Relaxed structures from a DFT study of an adlayer of atomic Si on Si-terminated NiSi2(111)

They can include metastable forms and reference structures, such as a clean host or a free molecule. Learned potentials proposed many of the starting structures, and made any amorphous part.

A slab (Ni36Si78), relaxed in rev-vdW-DF2 with the first 54 atoms held:
114
Lattice="11.5344 0 0 -5.7672 9.9891 0 0 0 27.5" pbc="T T F"
Si 0 2.22 6
Si 3.845 2.22 6
Si 7.69 2.22 6
Si -1.922 5.55 6
Si 1.922 5.55 6
Si 5.767 5.55 6
Si -3.845 8.879 6
Si 0 8.879 6
Si 3.845 8.879 6
Ni 1.922 1.11 6.785
Ni 5.767 1.11 6.785
Ni 9.612 1.11 6.785
Ni 0 4.44 6.785
Ni 3.845 4.44 6.785
Ni 7.69 4.44 6.785
Ni -1.922 7.769 6.785
Ni 1.922 7.769 6.785
Ni 5.767 7.769 6.785
Si 0 0 7.57
Si 3.845 0 7.57
Si 7.69 0 7.57
Si -1.922 3.33 7.57
Si 1.922 3.33 7.57
Si 5.767 3.33 7.57
Si -3.845 6.659 7.57
Si 0 6.659 7.57
Si 3.845 6.659 7.57
Si 1.922 1.11 9.139
Si 5.767 1.11 9.139
Si 9.612 1.11 9.139
Si 0 4.44 9.139
Si 3.845 4.44 9.139
Si 7.69 4.44 9.139
Si -1.922 7.769 9.139
Si 1.922 7.769 9.139
Si 5.767 7.769 9.139
Ni 0 0 9.924
Ni 3.845 0 9.924
Ni 7.69 0 9.924
Ni -1.922 3.33 9.924
Ni 1.922 3.33 9.924
Ni 5.767 3.33 9.924
Ni -3.845 6.659 9.924
Ni 0 6.659 9.924
Ni 3.845 6.659 9.924
Si 0 2.22 10.709
Si 3.845 2.22 10.709
Si 7.69 2.22 10.709
Si -1.922 5.55 10.709
Si 1.922 5.55 10.709
Si 5.767 5.55 10.709
Si -3.845 8.879 10.709
Si 0 8.879 10.709
Si 3.845 8.879 10.709
Si 1.948 3.298 12.28
Si 5.822 3.32 12.281
Si 9.618 3.315 12.283
Si -3.812 6.643 12.278
Si 0.012 6.646 12.279
Si 3.9 6.658 12.288
Si -5.739 9.966 12.279
Si -1.898 9.957 12.273
Si 1.953 9.981 12.283
Ni -0.005 2.198 13.037
Ni 3.906 2.192 13.022
Ni 1.954 5.531 12.988
Ni 7.719 2.196 13.085
Ni -1.906 5.531 13.082
Ni 5.824 5.541 13.077
Ni -3.824 8.844 13.07
Ni 0.02 8.868 13.055
Ni 3.884 8.885 13.056
Si 1.952 1.1 13.749
Si 0.038 4.421 13.785
Si 3.887 4.419 13.774
Si 1.96 7.755 13.766
Si 5.812 1.082 13.91
Si 9.632 1.086 13.939
Si 7.722 4.408 13.945
Si -1.9 7.755 13.885
Si 5.786 7.753 13.923
Si 2.014 5.51 15.332
Si -0.013 2.196 15.425
Si 3.956 2.171 15.4
Si 0.058 8.851 15.44
Si 7.741 2.166 15.514
Si -1.909 5.52 15.487
Si 5.871 5.516 15.492
Si -3.83 8.862 15.477
Si 3.88 8.864 15.474
Ni 1.962 1.162 15.976
Ni 3.892 4.41 16.028
Ni 1.972 7.676 16.011
Ni 0.104 4.438 16.054
Ni 5.787 7.749 16.244
Ni -1.901 7.77 16.19
Ni 5.816 1.045 16.255
Ni 9.671 1.083 16.291
Ni 7.764 4.377 16.267
Si 0.068 6.645 16.846
Si 2 3.315 16.852
Si 3.822 0.018 17.025
Si -3.823 6.632 17.029
Si 0.097 0.011 17.062
Si -1.795 3.329 17.11
Si 5.774 3.293 17.063
Si 1.974 9.858 17.097
Si 3.89 6.595 17.16
Si 1.968 0.908 18.35
Si 0.022 4.385 18.448
Si 4.024 4.4 18.424
Si 2.035 7.709 18.399
Si -0.109 6.733 19.22
Si 2.004 3.181 19.306

A slab (Ni36Si81), relaxed in rev-vdW-DF2 with the first 54 atoms held:
117
Lattice="11.5344 0 0 -5.7672 9.9891 0 0 0 27.5" pbc="T T F"
Si 0 2.22 6
Si 3.845 2.22 6
Si 7.69 2.22 6
Si -1.922 5.55 6
Si 1.922 5.55 6
Si 5.767 5.55 6
Si -3.845 8.879 6
Si 0 8.879 6
Si 3.845 8.879 6
Ni 1.922 1.11 6.785
Ni 5.767 1.11 6.785
Ni 9.612 1.11 6.785
Ni 0 4.44 6.785
Ni 3.845 4.44 6.785
Ni 7.69 4.44 6.785
Ni -1.922 7.769 6.785
Ni 1.922 7.769 6.785
Ni 5.767 7.769 6.785
Si 0 0 7.57
Si 3.845 0 7.57
Si 7.69 0 7.57
Si -1.922 3.33 7.57
Si 1.922 3.33 7.57
Si 5.767 3.33 7.57
Si -3.845 6.659 7.57
Si 0 6.659 7.57
Si 3.845 6.659 7.57
Si 1.922 1.11 9.139
Si 5.767 1.11 9.139
Si 9.612 1.11 9.139
Si 0 4.44 9.139
Si 3.845 4.44 9.139
Si 7.69 4.44 9.139
Si -1.922 7.769 9.139
Si 1.922 7.769 9.139
Si 5.767 7.769 9.139
Ni 0 0 9.924
Ni 3.845 0 9.924
Ni 7.69 0 9.924
Ni -1.922 3.33 9.924
Ni 1.922 3.33 9.924
Ni 5.767 3.33 9.924
Ni -3.845 6.659 9.924
Ni 0 6.659 9.924
Ni 3.845 6.659 9.924
Si 0 2.22 10.709
Si 3.845 2.22 10.709
Si 7.69 2.22 10.709
Si -1.922 5.55 10.709
Si 1.922 5.55 10.709
Si 5.767 5.55 10.709
Si -3.845 8.879 10.709
Si 0 8.879 10.709
Si 3.845 8.879 10.709
Si -1.88 3.305 12.281
Si 1.939 3.32 12.279
Si 5.814 3.303 12.283
Si -3.798 6.633 12.283
Si 0.042 6.635 12.281
Si 3.861 6.65 12.279
Si -5.751 9.98 12.279
Si -1.876 9.962 12.283
Si 1.965 9.965 12.281
Ni 3.875 2.202 13.008
Ni 5.797 5.532 13.008
Ni -3.815 8.862 13.008
Ni 0.023 2.207 13.069
Ni 7.747 2.186 13.079
Ni -1.865 5.516 13.079
Ni 1.945 5.537 13.069
Ni 0.058 8.846 13.079
Ni 3.867 8.866 13.069
Si 1.949 1.095 13.808
Si 5.796 1.093 13.81
Si 3.871 4.424 13.808
Si 7.718 4.423 13.81
Si -1.894 7.753 13.81
Si 5.793 7.754 13.808
Si 9.665 1.079 13.956
Si 0.053 4.409 13.956
Si 1.975 7.739 13.956
Si 3.853 2.215 15.358
Si 5.775 5.545 15.358
Si -3.837 8.874 15.358
Si 0.038 2.198 15.485
Si 7.775 2.17 15.476
Si -1.837 5.5 15.476
Si 1.96 5.528 15.485
Si 0.085 8.83 15.476
Si 3.882 8.857 15.485
Ni 1.979 1.077 16.089
Ni 5.763 1.112 16.085
Ni 3.902 4.407 16.088
Ni 7.686 4.441 16.085
Ni 5.824 7.736 16.088
Ni -1.926 7.771 16.085
Ni 9.652 1.087 16.31
Ni 0.04 4.416 16.31
Ni 1.963 7.746 16.31
Si 5.787 3.318 16.889
Si -3.825 6.648 16.889
Si -1.903 9.977 16.889
Si -1.906 3.32 17.106
Si 0.016 6.65 17.106
Si 1.939 9.98 17.106
Si 1.98 3.296 17.225
Si 3.902 6.626 17.226
Si -5.71 9.956 17.226
Si 5.947 1.006 18.45
Si 1.921 1.111 18.477
Si 7.87 4.336 18.45
Si 3.844 4.44 18.477
Si -1.742 7.666 18.45
Si 5.766 7.77 18.477
Si 5.903 3.251 19.372
Si -3.708 6.581 19.372
Si -1.786 9.911 19.372

A slab (Ni36Si81), relaxed in rev-vdW-DF2 with the first 54 atoms held:
117
Lattice="11.5344 0 0 -5.7672 9.9891 0 0 0 27.5" pbc="T T F"
Si 0 2.22 6
Si 3.845 2.22 6
Si 7.69 2.22 6
Si -1.922 5.55 6
Si 1.922 5.55 6
Si 5.767 5.55 6
Si -3.845 8.879 6
Si 0 8.879 6
Si 3.845 8.879 6
Ni 1.922 1.11 6.785
Ni 5.767 1.11 6.785
Ni 9.612 1.11 6.785
Ni 0 4.44 6.785
Ni 3.845 4.44 6.785
Ni 7.69 4.44 6.785
Ni -1.922 7.769 6.785
Ni 1.922 7.769 6.785
Ni 5.767 7.769 6.785
Si 0 0 7.57
Si 3.845 0 7.57
Si 7.69 0 7.57
Si -1.922 3.33 7.57
Si 1.922 3.33 7.57
Si 5.767 3.33 7.57
Si -3.845 6.659 7.57
Si 0 6.659 7.57
Si 3.845 6.659 7.57
Si 1.922 1.11 9.139
Si 5.767 1.11 9.139
Si 9.612 1.11 9.139
Si 0 4.44 9.139
Si 3.845 4.44 9.139
Si 7.69 4.44 9.139
Si -1.922 7.769 9.139
Si 1.922 7.769 9.139
Si 5.767 7.769 9.139
Ni 0 0 9.924
Ni 3.845 0 9.924
Ni 7.69 0 9.924
Ni -1.922 3.33 9.924
Ni 1.922 3.33 9.924
Ni 5.767 3.33 9.924
Ni -3.845 6.659 9.924
Ni 0 6.659 9.924
Ni 3.845 6.659 9.924
Si 0 2.22 10.709
Si 3.845 2.22 10.709
Si 7.69 2.22 10.709
Si -1.922 5.55 10.709
Si 1.922 5.55 10.709
Si 5.767 5.55 10.709
Si -3.845 8.879 10.709
Si 0 8.879 10.709
Si 3.845 8.879 10.709
Si -1.89 3.303 12.28
Si 1.94 3.306 12.285
Si 5.807 3.322 12.278
Si -3.821 6.644 12.275
Si 0.033 6.639 12.282
Si 3.885 6.646 12.281
Si -5.744 9.969 12.285
Si -1.907 9.982 12.281
Si 1.968 9.971 12.285
Ni 3.878 2.22 13.034
Ni 7.732 2.199 13.048
Ni -1.895 5.532 13.03
Ni 0.011 8.87 13.017
Ni 0.016 2.189 13.084
Ni 1.958 5.523 13.052
Ni 5.803 5.544 13.051
Ni -3.827 8.858 13.062
Ni 3.894 8.863 13.083
Si 1.959 1.1 13.819
Si 5.804 1.106 13.816
Si 0.023 4.422 13.839
Si -1.899 7.745 13.819
Si 1.948 7.762 13.793
Si 3.895 4.436 13.874
Si 7.722 4.418 13.86
Si 5.797 7.745 13.94
Si 9.632 1.083 13.96
Si 7.749 2.189 15.443
Si 3.911 2.253 15.405
Si -1.866 5.526 15.398
Si 2.031 5.53 15.434
Si 5.854 5.543 15.443
Si 0.058 8.893 15.371
Si 0.026 2.165 15.49
Si 3.907 8.833 15.507
Si -3.827 8.866 15.451
Ni 2.013 1.126 16.091
Ni 5.814 1.1 16.098
Ni 0.067 4.421 16.129
Ni 7.806 4.426 16.13
Ni -1.856 7.76 16.11
Ni 1.925 7.772 16.053
Ni 3.944 4.442 16.199
Ni 9.652 1.08 16.32
Ni 5.855 7.75 16.284
Si 3.911 -0.001 16.893
Si 0.074 6.649 16.877
Si 2.021 3.337 16.985
Si 3.868 6.651 17.103
Si -5.7 9.961 17.081
Si 5.817 3.334 17.182
Si 9.615 3.28 17.188
Si 7.71 6.611 17.231
Si 1.952 9.942 17.214
Si 2.067 7.722 18.449
Si 1.75 0.988 18.47
Si 5.868 1.145 18.48
Si -0.08 4.273 18.489
Si 7.702 4.394 18.514
Si -1.952 7.676 18.478
Si 0.013 6.555 19.34
Si 1.852 3.192 19.402
Si -1.983 9.929 19.358

A slab (Ni36Si81), relaxed in rev-vdW-DF2 with the first 54 atoms held:
117
Lattice="11.5344 0 0 -5.7672 9.9891 0 0 0 27.5" pbc="T T F"
Si 0 2.22 6
Si 3.845 2.22 6
Si 7.69 2.22 6
Si -1.922 5.55 6
Si 1.922 5.55 6
Si 5.767 5.55 6
Si -3.845 8.879 6
Si 0 8.879 6
Si 3.845 8.879 6
Ni 1.922 1.11 6.785
Ni 5.767 1.11 6.785
Ni 9.612 1.11 6.785
Ni 0 4.44 6.785
Ni 3.845 4.44 6.785
Ni 7.69 4.44 6.785
Ni -1.922 7.769 6.785
Ni 1.922 7.769 6.785
Ni 5.767 7.769 6.785
Si 0 0 7.57
Si 3.845 0 7.57
Si 7.69 0 7.57
Si -1.922 3.33 7.57
Si 1.922 3.33 7.57
Si 5.767 3.33 7.57
Si -3.845 6.659 7.57
Si 0 6.659 7.57
Si 3.845 6.659 7.57
Si 1.922 1.11 9.139
Si 5.767 1.11 9.139
Si 9.612 1.11 9.139
Si 0 4.44 9.139
Si 3.845 4.44 9.139
Si 7.69 4.44 9.139
Si -1.922 7.769 9.139
Si 1.922 7.769 9.139
Si 5.767 7.769 9.139
Ni 0 0 9.924
Ni 3.845 0 9.924
Ni 7.69 0 9.924
Ni -1.922 3.33 9.924
Ni 1.922 3.33 9.924
Ni 5.767 3.33 9.924
Ni -3.845 6.659 9.924
Ni 0 6.659 9.924
Ni 3.845 6.659 9.924
Si 0 2.22 10.709
Si 3.845 2.22 10.709
Si 7.69 2.22 10.709
Si -1.922 5.55 10.709
Si 1.922 5.55 10.709
Si 5.767 5.55 10.709
Si -3.845 8.879 10.709
Si 0 8.879 10.709
Si 3.845 8.879 10.709
Si -1.887 3.292 12.285
Si 1.948 3.314 12.269
Si 5.769 3.322 12.292
Si -3.817 6.633 12.279
Si 0.038 6.634 12.272
Si 3.875 6.646 12.274
Si -5.725 9.972 12.273
Si -1.9 9.978 12.283
Si 1.969 9.973 12.277
Ni 7.695 2.207 13.045
Ni -1.876 5.512 13.037
Ni 1.953 5.53 13.048
Ni 0.044 8.86 13.012
Ni 0.054 2.192 13.074
Ni 3.842 2.201 13.088
Ni 5.784 5.553 13.075
Ni -3.815 8.852 13.06
Ni 3.903 8.863 13.069
Si 5.778 1.083 13.815
Si 9.636 1.109 13.829
Si 7.715 4.427 13.808
Si -1.871 7.742 13.786
Si 1.965 7.754 13.813
Si 1.944 1.064 13.939
Si 0.05 4.41 13.853
Si 3.877 4.426 13.878
Si 5.821 7.753 13.927
Si 7.687 2.18 15.425
Si -1.832 5.471 15.404
Si 1.977 5.503 15.42
Si 0.112 8.835 15.381
Si 3.95 8.842 15.437
Si -3.771 8.855 15.446
Si 0.059 2.176 15.469
Si 3.807 2.207 15.494
Si 5.781 5.555 15.486
Ni 5.719 1.071 16.097
Ni 9.597 1.124 16.107
Ni 7.708 4.414 16.082
Ni -1.821 7.712 16.052
Ni 2.016 7.746 16.096
Ni 0.058 4.393 16.167
Ni 3.872 4.433 16.2
Ni 1.917 1.028 16.325
Ni 5.909 7.757 16.304
Si -3.665 6.578 16.947
Si 0.179 6.592 16.919
Si -1.847 3.288 16.973
Si 1.96 3.328 17.017
Si 5.782 3.302 16.957
Si 3.873 6.657 17.027
Si -1.856 9.87 16.995
Si 1.989 9.933 16.972
Si 11.384 0.019 17.073
Si 6.212 0.974 18.449
Si 8.063 4.17 18.445
Si -1.29 7.556 18.416
Si 4.737 8.289 18.605
Si 2.139 0.401 18.752
Si -4.509 8.089 18.791
Si 6.077 3.201 19.352
Si -3.061 6.335 19.415
Si -1.326 9.695 19.461

A slab (Ni36Si81), relaxed in rev-vdW-DF2 with the first 54 atoms held:
117
Lattice="11.5344 0 0 -5.7672 9.9891 0 0 0 27.5" pbc="T T F"
Si 0 2.22 6
Si 3.845 2.22 6
Si 7.69 2.22 6
Si -1.922 5.55 6
Si 1.922 5.55 6
Si 5.767 5.55 6
Si -3.845 8.879 6
Si 0 8.879 6
Si 3.845 8.879 6
Ni 1.922 1.11 6.785
Ni 5.767 1.11 6.785
Ni 9.612 1.11 6.785
Ni 0 4.44 6.785
Ni 3.845 4.44 6.785
Ni 7.69 4.44 6.785
Ni -1.922 7.769 6.785
Ni 1.922 7.769 6.785
Ni 5.767 7.769 6.785
Si 0 0 7.57
Si 3.845 0 7.57
Si 7.69 0 7.57
Si -1.922 3.33 7.57
Si 1.922 3.33 7.57
Si 5.767 3.33 7.57
Si -3.845 6.659 7.57
Si 0 6.659 7.57
Si 3.845 6.659 7.57
Si 1.922 1.11 9.139
Si 5.767 1.11 9.139
Si 9.612 1.11 9.139
Si 0 4.44 9.139
Si 3.845 4.44 9.139
Si 7.69 4.44 9.139
Si -1.922 7.769 9.139
Si 1.922 7.769 9.139
Si 5.767 7.769 9.139
Ni 0 0 9.924
Ni 3.845 0 9.924
Ni 7.69 0 9.924
Ni -1.922 3.33 9.924
Ni 1.922 3.33 9.924
Ni 5.767 3.33 9.924
Ni -3.845 6.659 9.924
Ni 0 6.659 9.924
Ni 3.845 6.659 9.924
Si 0 2.22 10.709
Si 3.845 2.22 10.709
Si 7.69 2.22 10.709
Si -1.922 5.55 10.709
Si 1.922 5.55 10.709
Si 5.767 5.55 10.709
Si -3.845 8.879 10.709
Si 0 8.879 10.709
Si 3.845 8.879 10.709
Si -1.888 3.308 12.277
Si 1.934 3.323 12.289
Si 5.806 3.307 12.288
Si -3.817 6.643 12.273
Si 0.036 6.64 12.277
Si 3.859 6.652 12.274
Si -5.754 9.981 12.274
Si -1.884 9.967 12.288
Si 1.959 9.968 12.28
Ni 3.861 2.21 13.04
Ni -1.883 5.527 13.027
Ni 5.785 5.54 13.012
Ni -3.827 8.868 13.012
Ni 0.018 2.205 13.084
Ni 7.744 2.198 13.08
Ni 1.944 5.541 13.084
Ni 0.046 8.843 13.08
Ni 3.874 8.862 13.056
Si 1.938 1.079 13.827
Si 5.806 1.088 13.808
Si 3.879 4.442 13.827
Si 7.711 4.446 13.822
Si -1.917 7.748 13.822
Si 9.651 1.064 13.942
Si 0.018 4.429 13.877
Si 1.982 7.758 13.942
Si 5.792 7.755 13.854
Si 3.882 2.199 15.389
Si -1.893 5.532 15.407
Si 5.765 5.561 15.379
Si -3.856 8.875 15.379
Si 0.029 2.197 15.479
Si 7.797 2.177 15.471
Si 1.957 5.536 15.479
Si 0.091 8.808 15.471
Si 3.895 8.851 15.473
Ni 1.987 1.092 16.128
Ni 5.799 1.092 16.096
Ni 3.893 4.393 16.128
Ni 7.679 4.489 16.091
Ni 5.838 7.728 16.139
Ni -1.97 7.753 16.091
Ni -0.012 4.447 16.171
Ni 9.684 1.079 16.297
Ni 1.986 7.722 16.297
Si 1.928 3.327 16.904
Si 5.83 3.306 16.899
Si -1.871 9.947 16.898
Si -1.907 3.329 17.036
Si 0.008 6.646 17.036
Si 1.98 9.956 17.126
Si 3.91 6.63 17.264
Si -5.709 9.947 17.264
Si -3.838 6.656 17.385
Si 2.076 1.025 18.5
Si 5.958 1 18.457
Si 3.995 4.35 18.5
Si 8.022 4.433 18.459
Si -1.751 7.484 18.46
Si 5.768 7.769 18.544
Si 1.914 3.335 19.273
Si 6.033 3.278 19.355
Si -1.744 9.785 19.354

A slab (Ni36Si84), relaxed in rev-vdW-DF2 with the first 54 atoms held:
120
Lattice="11.5344 0 0 -5.7672 9.9891 0 0 0 27.5" pbc="T T F"
Si 0 2.22 6
Si 3.845 2.22 6
Si 7.69 2.22 6
Si -1.922 5.55 6
Si 1.922 5.55 6
Si 5.767 5.55 6
Si -3.845 8.879 6
Si 0 8.879 6
Si 3.845 8.879 6
Ni 1.922 1.11 6.785
Ni 5.767 1.11 6.785
Ni 9.612 1.11 6.785
Ni 0 4.44 6.785
Ni 3.845 4.44 6.785
Ni 7.69 4.44 6.785
Ni -1.922 7.769 6.785
Ni 1.922 7.769 6.785
Ni 5.767 7.769 6.785
Si 0 0 7.57
Si 3.845 0 7.57
Si 7.69 0 7.57
Si -1.922 3.33 7.57
Si 1.922 3.33 7.57
Si 5.767 3.33 7.57
Si -3.845 6.659 7.57
Si 0 6.659 7.57
Si 3.845 6.659 7.57
Si 1.922 1.11 9.139
Si 5.767 1.11 9.139
Si 9.612 1.11 9.139
Si 0 4.44 9.139
Si 3.845 4.44 9.139
Si 7.69 4.44 9.139
Si -1.922 7.769 9.139
Si 1.922 7.769 9.139
Si 5.767 7.769 9.139
Ni 0 0 9.924
Ni 3.845 0 9.924
Ni 7.69 0 9.924
Ni -1.922 3.33 9.924
Ni 1.922 3.33 9.924
Ni 5.767 3.33 9.924
Ni -3.845 6.659 9.924
Ni 0 6.659 9.924
Ni 3.845 6.659 9.924
Si 0 2.22 10.709
Si 3.845 2.22 10.709
Si 7.69 2.22 10.709
Si -1.922 5.55 10.709
Si 1.922 5.55 10.709
Si 5.767 5.55 10.709
Si -3.845 8.879 10.709
Si 0 8.879 10.709
Si 3.845 8.879 10.709
Si 0.031 -0.001 12.28
Si 3.875 -0.001 12.28
Si 7.72 -0.001 12.28
Si -1.894 3.303 12.282
Si 1.95 3.303 12.282
Si 5.795 3.303 12.282
Si -3.817 6.631 12.279
Si 0.028 6.631 12.279
Si 3.872 6.631 12.279
Ni -3.814 8.859 13.024
Ni 0.03 8.859 13.024
Ni 3.876 8.859 13.024
Ni 0.029 2.216 13.086
Ni 3.873 2.216 13.087
Ni 7.718 2.216 13.087
Ni -1.895 5.515 13.052
Ni 1.95 5.515 13.051
Ni 5.795 5.515 13.051
Si 1.953 1.085 13.836
Si 5.798 1.085 13.836
Si 9.643 1.085 13.836
Si -1.893 7.749 13.789
Si 1.952 7.749 13.789
Si 5.797 7.749 13.789
Si 0.03 4.427 13.869
Si 3.875 4.427 13.87
Si 7.719 4.427 13.87
Si -1.878 5.463 15.43
Si 1.966 5.463 15.43
Si 5.812 5.463 15.43
Si -3.797 8.863 15.384
Si 0.048 8.863 15.384
Si 3.893 8.863 15.384
Si 0.049 2.202 15.48
Si 3.894 2.203 15.481
Si 7.739 2.202 15.481
Ni 1.974 1.037 16.13
Ni 5.819 1.037 16.131
Ni 9.664 1.037 16.13
Ni -1.876 7.688 16.066
Ni 1.97 7.689 16.066
Ni 5.815 7.688 16.067
Ni 0.045 4.419 16.217
Ni 3.889 4.42 16.217
Ni 7.735 4.42 16.218
Si -3.798 6.672 16.92
Si 0.047 6.671 16.916
Si 3.891 6.672 16.919
Si 0.05 0.002 16.972
Si 3.895 0.003 16.972
Si 7.74 0.002 16.972
Si 1.969 3.215 16.995
Si 5.813 3.215 16.995
Si 9.659 3.214 16.995
Si -1.872 8.141 18.413
Si 1.975 8.141 18.413
Si 5.819 8.14 18.414
Si 0.05 4.87 18.7
Si 3.895 4.871 18.7
Si 7.739 4.871 18.701
Si -1.874 3.606 19.338
Si 1.972 3.606 19.339
Si 5.816 3.606 19.338
Si -3.794 7.168 19.421
Si 0.052 7.167 19.415
Si 3.897 7.167 19.419

A slab (Ni36Si84), relaxed in rev-vdW-DF2 with the first 54 atoms held:
120
Lattice="11.5344 0 0 -5.7672 9.9891 0 0 0 27.5" pbc="T T F"
Si 0 2.22 6
Si 3.845 2.22 6
Si 7.69 2.22 6
Si -1.922 5.55 6
Si 1.922 5.55 6
Si 5.767 5.55 6
Si -3.845 8.879 6
Si 0 8.879 6
Si 3.845 8.879 6
Ni 1.922 1.11 6.785
Ni 5.767 1.11 6.785
Ni 9.612 1.11 6.785
Ni 0 4.44 6.785
Ni 3.845 4.44 6.785
Ni 7.69 4.44 6.785
Ni -1.922 7.769 6.785
Ni 1.922 7.769 6.785
Ni 5.767 7.769 6.785
Si 0 0 7.57
Si 3.845 0 7.57
Si 7.69 0 7.57
Si -1.922 3.33 7.57
Si 1.922 3.33 7.57
Si 5.767 3.33 7.57
Si -3.845 6.659 7.57
Si 0 6.659 7.57
Si 3.845 6.659 7.57
Si 1.922 1.11 9.139
Si 5.767 1.11 9.139
Si 9.612 1.11 9.139
Si 0 4.44 9.139
Si 3.845 4.44 9.139
Si 7.69 4.44 9.139
Si -1.922 7.769 9.139
Si 1.922 7.769 9.139
Si 5.767 7.769 9.139
Ni 0 0 9.924
Ni 3.845 0 9.924
Ni 7.69 0 9.924
Ni -1.922 3.33 9.924
Ni 1.922 3.33 9.924
Ni 5.767 3.33 9.924
Ni -3.845 6.659 9.924
Ni 0 6.659 9.924
Ni 3.845 6.659 9.924
Si 0 2.22 10.709
Si 3.845 2.22 10.709
Si 7.69 2.22 10.709
Si -1.922 5.55 10.709
Si 1.922 5.55 10.709
Si 5.767 5.55 10.709
Si -3.845 8.879 10.709
Si 0 8.879 10.709
Si 3.845 8.879 10.709
Si -1.906 3.301 12.28
Si 1.951 3.296 12.277
Si 5.796 3.309 12.269
Si -3.816 6.641 12.284
Si 0.029 6.653 12.285
Si 3.87 6.653 12.283
Si -5.742 9.974 12.281
Si -1.889 9.97 12.28
Si 1.95 9.981 12.277
Ni 3.886 2.195 13.048
Ni -1.889 5.531 13.048
Ni 1.953 5.517 13.026
Ni 5.791 5.538 13.041
Ni 0.023 2.194 13.061
Ni 7.698 2.198 13.053
Ni -3.82 8.859 13.056
Ni 0.031 8.882 13.08
Ni 3.88 8.874 13.085
Si 1.963 1.09 13.841
Si 0.025 4.413 13.828
Si 3.881 4.406 13.812
Si 7.713 4.414 13.825
Si 1.948 7.747 13.809
Si -1.89 7.754 13.841
Si 9.617 1.111 13.899
Si 5.8 7.748 13.855
Si 5.801 1.104 13.952
Si 0.004 2.16 15.434
Si 3.91 2.152 15.434
Si -1.882 5.482 15.41
Si 1.957 5.503 15.366
Si 5.792 5.511 15.401
Si -3.8 8.843 15.428
Si 7.696 2.205 15.456
Si 0.064 8.89 15.467
Si 3.855 8.904 15.468
Ni 1.958 1.044 16.133
Ni 3.868 4.396 16.115
Ni 7.703 4.443 16.113
Ni -1.886 7.732 16.145
Ni 1.957 7.687 16.096
Ni 9.607 1.12 16.227
Ni 0.049 4.394 16.152
Ni 5.804 7.736 16.181
Ni 5.79 1.075 16.334
Si 1.968 3.27 16.934
Si -3.794 6.606 16.932
Si 0.047 6.613 16.905
Si 3.864 6.613 16.88
Si -0.005 0.012 16.95
Si 1.967 9.944 17.127
Si -1.881 3.279 17.239
Si 5.839 3.279 17.236
Si -1.83 9.958 17.22
Si 2.12 0.976 18.526
Si 7.778 4.225 18.501
Si 4.012 4.412 18.484
Si -1.8 7.807 18.537
Si 2.068 7.887 18.486
Si 0.072 4.333 18.552
Si 5.996 7.79 18.611
Si 0.055 0.081 19.346
Si 2.114 3.233 19.427
Si -3.662 6.53 19.426
Si 0.157 6.667 19.391
Si 4.01 6.676 19.376

A slab (Ni36Si84), relaxed in rev-vdW-DF2 with the first 54 atoms held:
120
Lattice="11.5344 0 0 -5.7672 9.9891 0 0 0 27.5" pbc="T T F"
Si 0 2.22 6
Si 3.845 2.22 6
Si 7.69 2.22 6
Si -1.922 5.55 6
Si 1.922 5.55 6
Si 5.767 5.55 6
Si -3.845 8.879 6
Si 0 8.879 6
Si 3.845 8.879 6
Ni 1.922 1.11 6.785
Ni 5.767 1.11 6.785
Ni 9.612 1.11 6.785
Ni 0 4.44 6.785
Ni 3.845 4.44 6.785
Ni 7.69 4.44 6.785
Ni -1.922 7.769 6.785
Ni 1.922 7.769 6.785
Ni 5.767 7.769 6.785
Si 0 0 7.57
Si 3.845 0 7.57
Si 7.69 0 7.57
Si -1.922 3.33 7.57
Si 1.922 3.33 7.57
Si 5.767 3.33 7.57
Si -3.845 6.659 7.57
Si 0 6.659 7.57
Si 3.845 6.659 7.57
Si 1.922 1.11 9.139
Si 5.767 1.11 9.139
Si 9.612 1.11 9.139
Si 0 4.44 9.139
Si 3.845 4.44 9.139
Si 7.69 4.44 9.139
Si -1.922 7.769 9.139
Si 1.922 7.769 9.139
Si 5.767 7.769 9.139
Ni 0 0 9.924
Ni 3.845 0 9.924
Ni 7.69 0 9.924
Ni -1.922 3.33 9.924
Ni 1.922 3.33 9.924
Ni 5.767 3.33 9.924
Ni -3.845 6.659 9.924
Ni 0 6.659 9.924
Ni 3.845 6.659 9.924
Si 0 2.22 10.709
Si 3.845 2.22 10.709
Si 7.69 2.22 10.709
Si -1.922 5.55 10.709
Si 1.922 5.55 10.709
Si 5.767 5.55 10.709
Si -3.845 8.879 10.709
Si 0 8.879 10.709
Si 3.845 8.879 10.709
Si -1.89 3.311 12.286
Si 1.94 3.32 12.28
Si 5.812 3.319 12.281
Si -3.81 6.639 12.285
Si 0.032 6.64 12.285
Si 3.878 6.647 12.273
Si -5.741 9.966 12.273
Si -1.891 9.955 12.281
Si 1.962 9.966 12.273
Ni 3.875 2.202 13.004
Ni 3.879 8.859 13.028
Ni 0.023 2.196 13.066
Ni 7.733 2.196 13.066
Ni -1.885 5.528 13.073
Ni 1.954 5.542 13.066
Ni 5.805 5.541 13.066
Ni -3.818 8.85 13.065
Ni 0.043 8.853 13.065
Si 1.956 1.088 13.791
Si 5.799 1.091 13.785
Si 3.881 4.42 13.791
Si -1.886 7.754 13.85
Si 9.649 1.067 13.876
Si 0.044 4.414 13.851
Si 7.72 4.415 13.851
Si 1.978 7.758 13.878
Si 5.786 7.758 13.881
Si 3.901 2.186 15.34
Si 0.037 2.15 15.446
Si 7.769 2.145 15.447
Si -1.864 5.513 15.448
Si 5.803 5.549 15.445
Si 2.001 5.551 15.445
Si -3.828 8.847 15.444
Si 0.103 8.847 15.446
Si 3.906 8.843 15.421
Ni 2.015 1.097 16.076
Ni 5.79 1.095 16.072
Ni 3.901 4.364 16.075
Ni 9.674 1.046 16.192
Ni 0.053 4.408 16.17
Ni 7.756 4.406 16.169
Ni -1.862 7.726 16.166
Ni 2.007 7.746 16.196
Ni 5.806 7.746 16.198
Si -1.864 3.248 16.941
Si 1.991 3.289 16.876
Si 5.814 3.289 16.871
Si -3.823 6.646 16.939
Si 0.096 6.647 16.936
Si -1.865 9.966 16.872
Si 3.905 6.605 17.101
Si -5.692 9.964 17.1
Si 1.962 9.967 17.092
Si 1.881 1.03 18.481
Si 5.921 1.027 18.476
Si 3.898 4.518 18.48
Si -0.07 4.491 18.66
Si 7.862 4.485 18.659
Si -1.865 7.611 18.655
Si 9.667 3.025 19.294
Si 1.935 3.327 19.337
Si 5.858 3.323 19.329
Si 0.307 6.783 19.287
Si 7.499 6.78 19.29
Si -1.866 9.926 19.331
